Relaxed crystal structures

Ga4O3 (R-3m), relaxed in r2SCAN:
{"group": "R-3m", "cell": {"a": 2.952, "c": 41.156}, "sites": [["Ga", "6c", 0, 0, 0.1967], ["Ga", "6c", 0, 0, 0.3674], ["O", "3a", 0, 0, 0], ["O", "6c", 0, 0, 0.2812]]}

Ga4O3 (Pbca), relaxed in r2SCAN:
{"group": "Pbca", "cell": {"a": 32.715, "b": 5.265, "c": 4.89}, "sites": [["Ga", "8c", 0.2195, 0.4349, 0.3159], ["Ga", "8c", 0.1501, 0.5599, 0.2205], ["Ga", "8c", 0.0893, 0.0558, 0.2193], ["Ga", "8c", 0.0205, 0.8824, 0.3001], ["O", "8c", 0.2346, 0.3883, 0.6832], ["O", "8c", 0.136, 0.6142, 0.852], ["O", "8c", 0.1034, 0.1162, 0.8504]]}

Ga4O3 (P21/c), relaxed in r2SCAN:
{"group": "P2_1/c", "cell": {"a": 30.875, "b": 5.499, "c": 5.094, "beta": 94.48}, "sites": [["Ga", "4e", 0.0031, 0.2459, 0.0018], ["Ga", "4e", 0.0567, 0.5273, 0.2664], ["Ga", "4e", 0.1324, 0.4301, 0.3563], ["Ga", "4e", 0.1932, 0.9306, 0.386], ["Ga", "4e", 0.2672, 0.0685, 0.3555], ["Ga", "4e", 0.3282, 0.5687, 0.3845], ["Ga", "4e", 0.402, 0.431, 0.4874], ["Ga", "4e", 0.4631, 0.931, 0.5164], ["O", "4e", 0.1496, 0.3711, 0.7146], ["O", "4e", 0.176, 0.871, 0.7288], ["O", "4e", 0.2839, 0.1284, 0.0115], ["O", "4e", 0.3115, 0.6283, 0.0247], ["O", "4e", 0.4188, 0.3718, 0.8472], ["O", "4e", 0.4463, 0.8718, 0.8603]]}

Ga4O3 (Pnnm), relaxed in r2SCAN:
{"group": "Pnnm", "cell": {"a": 13.461, "b": 9.967, "c": 3.03}, "sites": [["Ga", "4g", 0.7, 0.3281, 0], ["Ga", "4g", 0.7974, 0.5363, 0], ["Ga", "4g", 0.9657, 0.6391, 0], ["Ga", "4g", 0.4327, 0.3854, 0], ["O", "4g", 0.884, 0.8095, 0], ["O", "4g", 0.7488, 0.1451, 0], ["O", "4g", 0.46, 0.1957, 0]]}

Ga4O3 (P212121), relaxed in r2SCAN:
{"group": "P2_12_12_1", "cell": {"a": 33.083, "b": 5.297, "c": 4.907}, "sites": [["Ga", "4a", 0.0354, 0.2276, 0.0489], ["Ga", "4a", 0.0329, -0.1439, 0.5493], ["Ga", "4a", 0.093, 0.7295, 0.0555], ["Ga", "4a", 0.0957, 0.353, 0.5408], ["Ga", "4a", 0.1511, -0.0024, -0.0439], ["Ga", "4a", 0.1679, 0.2433, 0.5341], ["Ga", "4a", 0.2183, 0.9572, 0.2321], ["Ga", "4a", 0.2227, 0.5294, 0.6929], ["O", "4a", 0.0504, 0.1716, 0.4145], ["O", "4a", 0.0466, -0.1015, 0.9178], ["O", "4a", 0.0773, 0.6696, 0.4178], ["O", "4a", 0.0825, 0.3978, 0.9193], ["O", "4a", 0.2421, 0.8461, 0.5572], ["O", "4a", 0.2275, 0.6347, 1.0645]]}

Ga4O3 (C2/m), relaxed in r2SCAN:
{"group": "C2/m", "cell": {"a": 108.143, "b": 3.01, "c": 5.728, "beta": 96.03}, "sites": [["Ga", "4i", 0.0099, 0, 0.7686], ["Ga", "4i", 0.5462, 0, 0.0946], ["Ga", "4i", 0.5661, 0, 0.6323], ["Ga", "4i", 0.1018, 0, -0.0457], ["Ga", "4i", 0.1228, 0, 0.4956], ["Ga", "4i", 0.5179, 0, 0.271], ["Ga", "4i", 0.0383, 0, 0.5925], ["Ga", "4i", 0.0739, 0, 0.136], ["Ga", "4i", 0.5946, 0, 0.4537], ["Ga", "4i", 0.6292, 0, 0.0096], ["Ga", "4i", 0.1604, 0, 0.3245], ["Ga", "4i", 0.1604, 0, 0.8208], ["Ga", "4i", 0.6821, 0, -0.134], ["Ga", "4i", 0.6821, 0, 0.3647], ["Ga", "4i", 0.2003, 0, 0.6516], ["Ga", "4i", 0.2004, 0, 1.1519], ["Ga", "4i", 0.7216, 0, 0.1937], ["Ga", "4i", 0.7215, 0, 0.6936], ["Ga", "4i", 0.2395, 0, -0.0211], ["Ga", "4i", 0.2395, 0, 0.4795], ["O", "4i", 0.0184, 0, 0.0616], ["O", "4i", 0.5377, 0, 0.8016], ["O", "4i", 0.5746, 0, -0.0745], ["O", "4i", 0.0936, 0, 0.6607], ["O", "4i", 0.1315, 0, 0.2329], ["O", "4i", 0.5002, 0, 0.7422], ["O", "4i", 0.0559, 0, 0.1208], ["O", "4i", 0.0564, 0, 0.6061], ["O", "4i", 0.6128, 0, 0.4735], ["O", "4i", 0.6115, 0, 0.9789], ["O", "4i", 0.0195, 0, 0.5168], ["O", "4i", 0.5366, 0, 0.3467], ["O", "4i", 0.5756, 0, 0.3794], ["O", "4i", 0.0927, 0, 0.2105], ["O", "4i", 0.1313, 0, 0.7945]]}

Ga4O3 (P21/c), relaxed in r2SCAN+rVV10:
{"group": "P2_1/c", "cell": {"a": 30.782, "b": 5.455, "c": 5.05, "beta": 94.49}, "sites": [["Ga", "4e", 0.0077, 0.2446, 0.0049], ["Ga", "4e", 0.0567, 0.5623, 0.2635], ["Ga", "4e", 0.1309, 0.4336, 0.3629], ["Ga", "4e", 0.1924, 0.9327, 0.392], ["Ga", "4e", 0.2661, 0.0686, 0.3498], ["Ga", "4e", 0.3278, 0.5685, 0.3793], ["Ga", "4e", 0.4014, 0.4316, 0.4917], ["Ga", "4e", 0.4632, 0.9315, 0.5212], ["O", "4e", 0.1472, 0.3738, 0.7253], ["O", "4e", 0.1762, 0.8746, 0.7395], ["O", "4e", 0.2825, 0.1244, 0.0024], ["O", "4e", 0.3114, 0.6245, 0.0161], ["O", "4e", 0.4178, 0.3755, 0.8549], ["O", "4e", 0.4468, 0.8755, 0.8687]]}

Ga4O3 (C2/c), relaxed in r2SCAN:
{"group": "C2/c", "cell": {"a": 62.125, "b": 5.443, "c": 4.995, "beta": 90.08}, "sites": [["Ga", "8f", 0.0137, 0.2337, 0.0087], ["Ga", "8f", 0.0279, 0.2813, 0.514], ["Ga", "8f", 0.0658, 0.1825, 0.4607], ["Ga", "8f", 0.0967, 0.3172, 0.9607], ["Ga", "8f", 0.1333, 0.1833, 0.038], ["Ga", "8f", 0.1643, 0.317, 0.5384], ["Ga", "8f", 0.2008, 0.1828, 0.4596], ["Ga", "8f", 0.2317, 0.3172, 0.9601], ["O", "8f", 0.0744, 0.1247, 0.1048], ["O", "8f", 0.0883, 0.3752, 0.604], ["O", "8f", 0.1415, 0.1264, 0.3966], ["O", "8f", 0.1561, 0.3735, 0.8967], ["O", "8f", 0.209, 0.1266, 0.1014], ["O", "8f", 0.2236, 0.3734, 0.6017]]}

Ga4O3 (P21/c), relaxed in r2SCAN:
{"group": "P2_1/c", "cell": {"a": 31.146, "b": 5.429, "c": 4.997, "beta": 94.54}, "sites": [["Ga", "4e", 0.0276, 0.4689, 0.7551], ["Ga", "4e", 0.0558, 0.5475, 0.2637], ["Ga", "4e", 0.1311, 0.4345, 0.356], ["Ga", "4e", 0.1931, 0.9338, 0.3864], ["Ga", "4e", 0.2663, 0.0668, 0.3449], ["Ga", "4e", 0.3283, 0.5669, 0.3755], ["Ga", "4e", 0.4014, 0.433, 0.491], ["Ga", "4e", 0.4634, 0.933, 0.5216], ["O", "4e", 0.1479, 0.3745, 0.7208], ["O", "4e", 0.1764, 0.8751, 0.7352], ["O", "4e", 0.2826, 0.123, -0.0054], ["O", "4e", 0.312, 0.6229, 0.0091], ["O", "4e", 0.4178, 0.3771, 0.8574], ["O", "4e", 0.4471, 0.8771, 0.8719]]}

Ga4O3 (P1), relaxed in r2SCAN:
{"group": "P1", "cell": {"a": 5.181, "b": 5.131, "c": 9.337, "alpha": 78.25, "beta": 87.97, "gamma": 119.4}, "sites": [["Ga", "1a", 0.3333, 0.6667, 0.146], ["Ga", "1a", 0.6684, 0.3334, 0.1428], ["Ga", "1a", 0.4262, 0.8074, 0.8718], ["Ga", "1a", 0.7695, 0.4835, 0.87], ["Ga", "1a", 0.0088, 0.0167, 0.1161], ["Ga", "1a", 0.1574, 0.2448, 0.6859], ["Ga", "1a", 0.6358, 0.5303, 0.4686], ["Ga", "1a", 0.8153, 0.1173, 0.4701], ["O", "1a", 0.3092, -0.041, 0.2293], ["O", "1a", -0.032, 0.2918, 0.2475], ["O", "1a", 0.6187, 0.5979, 0.2482], ["O", "1a", 0.4544, 0.1911, 0.7921], ["O", "1a", 0.1273, 0.5369, 0.7775], ["O", "1a", 0.7884, 0.8596, 0.7855]]}

Ga4O3 (Pca21), relaxed in r2SCAN:
{"group": "Pca2_1", "cell": {"a": 5.252, "b": 16.358, "c": 4.885}, "sites": [["Ga", "4a", 0.0546, 0.1781, 0], ["Ga", "4a", 0.0591, 0.7001, 0.0013], ["Ga", "4a", 0.0649, 0.4388, 0.5972], ["Ga", "4a", 0.1101, 0.9614, 0.5625], ["O", "4a", 0.1108, 0.469, 0.965], ["O", "4a", 0.1141, 0.7283, 0.6327], ["O", "4a", 0.1165, 0.2064, 0.6308]]}
